Relaxed surfaces of NbNi12Sn3 (P4/mmm)

Miller indices refer to the conventional cell with roughly a = 3.7 Å, c = 14.8 Å. A slab's termination, or an adsorbate's site, needn't be the most stable one. Unless it was free, the lattice is the bulk crystal's, which may come from another functional.

A (114) slab (4 Nb, 48 Ni and 12 Sn atoms), relaxed in RPBE:
64
Lattice="5.3106 0 0 0 18.3596 0 0 0 21.3844" pbc="T T F"
Sn 0 3.025 7.189
Sn 2.655 7.623 7.17
Sn 0 12.222 7.168
Ni 2.655 3.048 7.539
Ni 1.36 5.303 7.54
Ni 3.95 5.303 7.54
Ni 0 7.666 7.524
Ni 1.299 9.92 7.508
Ni 4.012 9.92 7.508
Ni 1.338 14.561 7.543
Ni 3.972 14.561 7.543
Ni 0 16.813 7.535
Ni 1.32 0.673 7.558
Ni 3.99 0.673 7.558
Ni 2.655 12.303 7.569
Nb 2.655 16.803 7.591
Ni 0 1.521 9.626
Ni 1.296 3.776 9.594
Ni 4.015 3.776 9.594
Ni 2.655 6.139 9.586
Ni 1.351 8.396 9.562
Ni 3.96 8.396 9.562
Sn 2.655 10.697 9.603
Ni 0 10.764 9.564
Nb 0 15.296 9.558
Ni 2.655 15.272 9.618
Ni 1.34 17.51 9.613
Ni 3.971 17.51 9.613
Sn 2.655 1.51 9.672
Sn 0 6.101 9.65
Ni 1.308 13.051 9.651
Ni 4.003 13.051 9.651
Sn 2.655 4.578 11.734
Sn 0 9.169 11.712
Ni 1.347 15.988 11.733
Ni 3.963 15.988 11.733
Ni 1.304 2.284 11.823
Ni 4.006 2.284 11.823
Ni 0 4.541 11.799
Ni 1.359 6.903 11.79
Ni 3.951 6.903 11.79
Ni 2.655 9.158 11.759
Ni 1.316 11.529 11.771
Ni 3.995 11.529 11.771
Nb 2.655 13.742 11.827
Ni 0 13.766 11.767
Sn 0 18.342 11.781
Ni 2.655 18.274 11.821
Ni 1.295 5.376 13.844
Ni 4.016 5.376 13.844
Ni 0 7.631 13.846
Ni 1.335 10.006 13.826
Ni 3.975 10.006 13.826
Nb 0 12.236 13.793
Ni 2.655 12.225 13.849
Ni 1.317 14.478 13.841
Ni 3.994 14.478 13.841
Ni 0 16.735 13.815
Ni 1.357 0.759 13.877
Ni 3.954 0.759 13.877
Ni 2.655 3.014 13.861
Sn 0 3.056 14.214
Sn 2.655 7.654 14.196
Sn 2.655 16.817 14.216

A (114) slab with OH added as an adsorbate (1 H, 4 Nb, 48 Ni, 1 O and 12 Sn atoms), relaxed in RPBE with the first 32 atoms held:
66
Lattice="5.3106 0 0 0 18.3596 0 0 0 21.3844" pbc="T T F"
Sn 0 3.025 5.939
Sn 2.655 7.623 5.92
Sn 0 12.222 5.918
Ni 1.32 0.673 6.308
Ni 3.99 0.673 6.308
Ni 2.655 3.048 6.289
Ni 1.36 5.303 6.29
Ni 3.95 5.303 6.29
Ni 0 7.666 6.274
Ni 1.299 9.92 6.258
Ni 4.012 9.92 6.258
Ni 2.655 12.303 6.319
Ni 1.338 14.561 6.293
Ni 3.972 14.561 6.293
Ni 0 16.813 6.285
Nb 2.655 16.803 6.341
Ni 1.296 3.776 8.344
Ni 4.015 3.776 8.344
Ni 2.655 6.139 8.336
Ni 1.351 8.396 8.312
Ni 3.96 8.396 8.312
Ni 0 10.764 8.314
Nb 0 15.296 8.308
Ni 0 1.521 8.376
Sn 2.655 1.51 8.422
Sn 0 6.101 8.4
Sn 2.655 10.697 8.353
Ni 1.308 13.051 8.401
Ni 4.003 13.051 8.401
Ni 2.655 15.272 8.368
Ni 1.34 17.51 8.363
Ni 3.971 17.51 8.363
Sn 5.308 9.163 10.441
Sn 2.654 4.576 10.486
Ni 1.358 6.898 10.537
Ni 3.95 6.897 10.537
Ni 2.654 9.16 10.496
Ni 1.294 11.533 10.53
Nb 2.652 13.73 10.536
Ni 5.31 13.752 10.508
Ni 1.343 15.99 10.479
Ni 3.966 15.99 10.479
Sn 5.309 18.348 10.529
Ni 1.305 2.284 10.574
Ni 4.003 2.284 10.575
Ni 5.309 4.538 10.55
Ni 4.032 11.543 10.561
Ni 2.654 18.277 10.569
Ni 1.324 9.994 12.535
Ni 3.97 9.993 12.537
Ni 2.636 12.223 12.548
Ni 3.988 14.484 12.55
Ni 1.351 0.757 12.63
Ni 3.955 0.756 12.63
Ni 2.653 3.014 12.614
Ni 1.291 5.375 12.596
Ni 4.013 5.375 12.596
Ni 5.307 7.631 12.584
Ni 1.306 14.477 12.552
Ni 5.307 16.737 12.552
Sn 2.651 7.65 12.932
Nb 5.302 12.24 12.885
Sn 2.65 16.813 12.948
Sn 5.308 3.056 12.967
O 5.212 12.173 14.795
H 4.627 11.821 15.48

A (114) slab with OH added as an adsorbate (1 H, 4 Nb, 48 Ni, 1 O and 12 Sn atoms), relaxed in RPBE with the first 32 atoms held:
66
Lattice="5.3106 0 0 0 18.3596 0 0 0 21.3844" pbc="T T F"
Sn 0 3.025 5.939
Sn 2.655 7.623 5.92
Sn 0 12.222 5.918
Ni 1.32 0.673 6.308
Ni 3.99 0.673 6.308
Ni 2.655 3.048 6.289
Ni 1.36 5.303 6.29
Ni 3.95 5.303 6.29
Ni 0 7.666 6.274
Ni 1.299 9.92 6.258
Ni 4.012 9.92 6.258
Ni 2.655 12.303 6.319
Ni 1.338 14.561 6.293
Ni 3.972 14.561 6.293
Ni 0 16.813 6.285
Nb 2.655 16.803 6.341
Ni 1.296 3.776 8.344
Ni 4.015 3.776 8.344
Ni 2.655 6.139 8.336
Ni 1.351 8.396 8.312
Ni 3.96 8.396 8.312
Ni 0 10.764 8.314
Nb 0 15.296 8.308
Ni 0 1.521 8.376
Sn 2.655 1.51 8.422
Sn 0 6.101 8.4
Sn 2.655 10.697 8.353
Ni 1.308 13.051 8.401
Ni 4.003 13.051 8.401
Ni 2.655 15.272 8.368
Ni 1.34 17.51 8.363
Ni 3.971 17.51 8.363
Ni 0 4.529 10.549
Sn 2.655 4.562 10.477
Ni 1.363 6.886 10.522
Ni 3.948 6.886 10.522
Sn 0.001 9.163 10.473
Ni 1.299 11.536 10.535
Ni 4.012 11.536 10.536
Ni 0 13.779 10.482
Ni 1.348 15.992 10.484
Ni 3.962 15.992 10.484
Sn 0 18.339 10.53
Ni 1.305 2.274 10.576
Ni 4.006 2.274 10.576
Ni 2.656 9.174 10.583
Nb 2.655 13.751 10.556
Ni 2.655 18.273 10.571
Ni 1.353 0.744 12.631
Ni 3.957 0.744 12.631
Ni 2.655 2.996 12.613
Ni 1.305 5.319 12.598
Ni 4.006 5.318 12.598
Ni 0 7.516 12.553
Ni 1.379 9.967 12.605
Ni 3.934 9.965 12.606
Nb 0 12.283 12.6
Ni 2.655 12.278 12.555
Ni 1.304 14.484 12.586
Ni 4.004 14.485 12.585
Ni 5.31 16.739 12.57
Sn 2.656 7.58 12.908
Sn 0 3.024 12.977
Sn 2.655 16.818 12.971
O 0 10.692 13.98
H 0.002 10.521 14.934

A (114) slab with O2H added as an adsorbate (1 H, 4 Nb, 48 Ni, 2 O and 12 Sn atoms), relaxed in RPBE with the first 32 atoms held:
67
Lattice="5.3106 0 0 0 18.3596 0 0 0 21.3844" pbc="T T F"
Sn 0 3.025 5.939
Sn 2.655 7.623 5.92
Sn 0 12.222 5.918
Ni 1.32 0.673 6.308
Ni 3.99 0.673 6.308
Ni 2.655 3.048 6.289
Ni 1.36 5.303 6.29
Ni 3.95 5.303 6.29
Ni 0 7.666 6.274
Ni 1.299 9.92 6.258
Ni 4.012 9.92 6.258
Ni 2.655 12.303 6.319
Ni 1.338 14.561 6.293
Ni 3.972 14.561 6.293
Ni 0 16.813 6.285
Nb 2.655 16.803 6.341
Ni 1.296 3.776 8.344
Ni 4.015 3.776 8.344
Ni 2.655 6.139 8.336
Ni 1.351 8.396 8.312
Ni 3.96 8.396 8.312
Ni 0 10.764 8.314
Nb 0 15.296 8.308
Ni 0 1.521 8.376
Sn 2.655 1.51 8.422
Sn 0 6.101 8.4
Sn 2.655 10.697 8.353
Ni 1.308 13.051 8.401
Ni 4.003 13.051 8.401
Ni 2.655 15.272 8.368
Ni 1.34 17.51 8.363
Ni 3.971 17.51 8.363
Sn 5.306 9.167 10.447
Ni 5.308 4.538 10.549
Sn 2.653 4.577 10.486
Ni 1.356 6.899 10.537
Ni 3.949 6.898 10.536
Ni 2.653 9.158 10.498
Ni 1.305 11.527 10.512
Ni 0 13.749 10.519
Nb 2.65 13.731 10.542
Ni 1.341 15.99 10.48
Ni 3.966 15.99 10.477
Sn 5.309 18.347 10.528
Ni 1.304 2.285 10.573
Ni 4.003 2.285 10.574
Ni 4.027 11.541 10.557
Ni 2.654 18.277 10.569
Ni 1.32 9.998 12.539
Ni 3.955 9.987 12.544
Ni 2.62 12.22 12.547
Ni 1.351 0.759 12.628
Ni 3.953 0.759 12.628
Ni 2.652 3.015 12.612
Ni 1.289 5.372 12.596
Ni 4.011 5.373 12.596
Ni 5.302 7.623 12.582
Ni 1.321 14.484 12.561
Ni 3.972 14.495 12.551
Ni 5.306 16.74 12.55
Nb 5.282 12.249 12.847
Sn 2.644 7.647 12.934
Sn 5.307 3.055 12.969
Sn 2.649 16.819 12.955
O 5.103 12.336 14.751
H 3.346 12.896 15.2
O 4.105 12.598 15.757

A (114) slab with H added as an adsorbate (1 H, 4 Nb, 48 Ni and 12 Sn atoms), relaxed in RPBE with the first 32 atoms held:
65
Lattice="5.3106 0 0 0 18.3596 0 0 0 21.3844" pbc="T T F"
Sn 0 3.025 5.939
Sn 2.655 7.623 5.92
Sn 0 12.222 5.918
Ni 1.32 0.673 6.308
Ni 3.99 0.673 6.308
Ni 2.655 3.048 6.289
Ni 1.36 5.303 6.29
Ni 3.95 5.303 6.29
Ni 0 7.666 6.274
Ni 1.299 9.92 6.258
Ni 4.012 9.92 6.258
Ni 2.655 12.303 6.319
Ni 1.338 14.561 6.293
Ni 3.972 14.561 6.293
Ni 0 16.813 6.285
Nb 2.655 16.803 6.341
Ni 1.296 3.776 8.344
Ni 4.015 3.776 8.344
Ni 2.655 6.139 8.336
Ni 1.351 8.396 8.312
Ni 3.96 8.396 8.312
Ni 0 10.764 8.314
Nb 0 15.296 8.308
Ni 0 1.521 8.376
Sn 2.655 1.51 8.422
Sn 0 6.101 8.4
Sn 2.655 10.697 8.353
Ni 1.308 13.051 8.401
Ni 4.003 13.051 8.401
Ni 2.655 15.272 8.368
Ni 1.34 17.51 8.363
Ni 3.971 17.51 8.363
Ni 0 4.538 10.55
Sn 2.655 4.571 10.48
Ni 1.36 6.9 10.536
Ni 3.951 6.9 10.536
Sn 0 9.165 10.463
Ni 1.312 11.526 10.525
Ni 3.999 11.526 10.525
Ni 0 13.769 10.509
Ni 1.347 15.985 10.485
Ni 3.963 15.985 10.485
Sn 0 18.338 10.532
Ni 1.305 2.279 10.574
Ni 4.006 2.279 10.574
Ni 2.655 9.175 10.552
Nb 2.655 13.742 10.573
Ni 2.655 18.273 10.571
Nb 0 12.258 12.542
Ni 1.354 0.755 12.629
Ni 3.956 0.755 12.629
Ni 2.655 3.009 12.611
Ni 1.3 5.355 12.593
Ni 4.011 5.355 12.593
Ni 0 7.587 12.58
Ni 1.34 9.987 12.612
Ni 3.971 9.987 12.612
Ni 2.655 12.233 12.592
Ni 1.316 14.477 12.592
Ni 3.994 14.477 12.592
Ni 0 16.734 12.569
Sn 2.655 7.627 12.929
Sn 0 3.045 12.969
Sn 2.655 16.822 12.97
H 0 10.365 13.571

A (114) slab with H added as an adsorbate (1 H, 4 Nb, 48 Ni and 12 Sn atoms), relaxed in RPBE with the first 32 atoms held:
65
Lattice="5.3106 0 0 0 18.3596 0 0 0 21.3844" pbc="T T F"
Sn 0 3.025 5.939
Sn 2.655 7.623 5.92
Sn 0 12.222 5.918
Ni 1.32 0.673 6.308
Ni 3.99 0.673 6.308
Ni 2.655 3.048 6.289
Ni 1.36 5.303 6.29
Ni 3.95 5.303 6.29
Ni 0 7.666 6.274
Ni 1.299 9.92 6.258
Ni 4.012 9.92 6.258
Ni 2.655 12.303 6.319
Ni 1.338 14.561 6.293
Ni 3.972 14.561 6.293
Ni 0 16.813 6.285
Nb 2.655 16.803 6.341
Ni 1.296 3.776 8.344
Ni 4.015 3.776 8.344
Ni 2.655 6.139 8.336
Ni 1.351 8.396 8.312
Ni 3.96 8.396 8.312
Ni 0 10.764 8.314
Nb 0 15.296 8.308
Ni 0 1.521 8.376
Sn 2.655 1.51 8.422
Sn 0 6.101 8.4
Sn 2.655 10.697 8.353
Ni 1.308 13.051 8.401
Ni 4.003 13.051 8.401
Ni 2.655 15.272 8.368
Ni 1.34 17.51 8.363
Ni 3.971 17.51 8.363
Sn 2.655 4.579 10.478
Sn 0 9.165 10.46
Ni 2.655 9.156 10.506
Ni 1.316 11.528 10.523
Ni 3.994 11.528 10.523
Ni 0 13.767 10.519
Ni 1.347 15.988 10.484
Ni 3.964 15.988 10.484
Sn 0 18.344 10.527
Ni 1.314 2.285 10.575
Ni 3.997 2.285 10.575
Ni 0 4.553 10.569
Ni 1.357 6.893 10.55
Ni 3.953 6.893 10.55
Nb 2.655 13.74 10.575
Ni 2.655 18.276 10.573
Nb 0 12.236 12.544
Ni 1.365 0.75 12.622
Ni 3.946 0.75 12.622
Ni 0 7.615 12.592
Ni 1.325 10.007 12.577
Ni 3.986 10.007 12.577
Ni 2.655 12.222 12.598
Ni 1.316 14.478 12.592
Ni 3.994 14.478 12.592
Ni 0 16.743 12.567
Ni 2.655 3.054 12.661
Ni 1.328 5.357 12.655
Ni 3.982 5.357 12.655
Sn 0 3.028 12.92
Sn 2.655 7.681 12.925
Sn 2.655 16.806 12.968
H 2.655 4.594 13.467

A (114) slab with CO added as an adsorbate (1 C, 4 Nb, 48 Ni, 1 O and 12 Sn atoms), relaxed in RPBE with the first 32 atoms held:
66
Lattice="5.3106 0 0 0 18.3596 0 0 0 21.3844" pbc="T T F"
Sn 0 3.025 5.939
Sn 2.655 7.623 5.92
Sn 0 12.222 5.918
Ni 1.32 0.673 6.308
Ni 3.99 0.673 6.308
Ni 2.655 3.048 6.289
Ni 1.36 5.303 6.29
Ni 3.95 5.303 6.29
Ni 0 7.666 6.274
Ni 1.299 9.92 6.258
Ni 4.012 9.92 6.258
Ni 2.655 12.303 6.319
Ni 1.338 14.561 6.293
Ni 3.972 14.561 6.293
Ni 0 16.813 6.285
Nb 2.655 16.803 6.341
Ni 1.296 3.776 8.344
Ni 4.015 3.776 8.344
Ni 2.655 6.139 8.336
Ni 1.351 8.396 8.312
Ni 3.96 8.396 8.312
Ni 0 10.764 8.314
Nb 0 15.296 8.308
Ni 0 1.521 8.376
Sn 2.655 1.51 8.422
Sn 0 6.101 8.4
Sn 2.655 10.697 8.353
Ni 1.308 13.051 8.401
Ni 4.003 13.051 8.401
Ni 2.655 15.272 8.368
Ni 1.34 17.51 8.363
Ni 3.971 17.51 8.363
Ni 0 4.539 10.549
Sn 2.655 4.57 10.478
Ni 1.356 6.9 10.537
Ni 3.954 6.9 10.537
Sn 0 9.161 10.46
Ni 1.305 11.518 10.533
Ni 4.006 11.518 10.533
Ni 0 13.765 10.517
Ni 1.349 15.983 10.484
Ni 3.961 15.983 10.484
Sn 0 18.339 10.53
Ni 1.304 2.279 10.574
Ni 4.006 2.279 10.574
Ni 2.655 9.174 10.554
Nb 2.655 13.733 10.57
Ni 2.655 18.272 10.57
Nb 0 12.307 12.549
Ni 1.354 0.757 12.627
Ni 3.956 0.757 12.627
Ni 2.655 3.011 12.61
Ni 1.296 5.345 12.593
Ni 4.015 5.345 12.593
Ni 0 7.591 12.596
Ni 2.655 12.226 12.598
Ni 1.319 14.49 12.589
Ni 3.991 14.49 12.589
Ni 0 16.741 12.567
Ni 1.319 9.992 12.675
Ni 3.991 9.992 12.675
Sn 2.655 7.6 12.903
Sn 0 3.039 12.975
Sn 2.655 16.833 12.976
C 0 9.985 14.045
O 0 9.944 15.234

A (114) slab with CO added as an adsorbate (1 C, 4 Nb, 48 Ni, 1 O and 12 Sn atoms), relaxed in RPBE with the first 32 atoms held:
66
Lattice="5.3106 0 0 0 18.3596 0 0 0 21.3844" pbc="T T F"
Sn 0 3.025 5.939
Sn 2.655 7.623 5.92
Sn 0 12.222 5.918
Ni 1.32 0.673 6.308
Ni 3.99 0.673 6.308
Ni 2.655 3.048 6.289
Ni 1.36 5.303 6.29
Ni 3.95 5.303 6.29
Ni 0 7.666 6.274
Ni 1.299 9.92 6.258
Ni 4.012 9.92 6.258
Ni 2.655 12.303 6.319
Ni 1.338 14.561 6.293
Ni 3.972 14.561 6.293
Ni 0 16.813 6.285
Nb 2.655 16.803 6.341
Ni 1.296 3.776 8.344
Ni 4.015 3.776 8.344
Ni 2.655 6.139 8.336
Ni 1.351 8.396 8.312
Ni 3.96 8.396 8.312
Ni 0 10.764 8.314
Nb 0 15.296 8.308
Ni 0 1.521 8.376
Sn 2.655 1.51 8.422
Sn 0 6.101 8.4
Sn 2.655 10.697 8.353
Ni 1.308 13.051 8.401
Ni 4.003 13.051 8.401
Ni 2.655 15.272 8.368
Ni 1.34 17.51 8.363
Ni 3.971 17.51 8.363
Sn 2.655 4.58 10.479
Sn 0 9.16 10.459
Ni 2.655 9.162 10.502
Ni 1.314 11.529 10.523
Ni 3.995 11.529 10.523
Ni 0 13.769 10.517
Ni 1.347 15.989 10.484
Ni 3.963 15.989 10.484
Sn 0 18.342 10.524
Ni 1.323 2.285 10.573
Ni 3.987 2.285 10.573
Ni 0 4.553 10.585
Ni 1.359 6.884 10.562
Ni 3.951 6.884 10.562
Nb 2.655 13.739 10.573
Ni 2.655 18.276 10.574
Nb 5.31 12.246 12.547
Ni 1.373 0.73 12.624
Ni 3.938 0.73 12.624
Ni 5.31 7.605 12.604
Ni 1.313 10.018 12.576
Ni 3.997 10.018 12.576
Ni 2.655 12.226 12.595
Ni 1.314 14.48 12.589
Ni 3.996 14.48 12.589
Ni 0 16.748 12.57
Ni 2.655 3.079 12.72
Ni 1.349 5.338 12.716
Ni 3.96 5.338 12.717
Sn 0 2.972 12.867
Sn 2.655 7.731 12.907
Sn 2.655 16.788 12.977
C 2.655 4.598 13.996
O 2.655 4.599 15.191
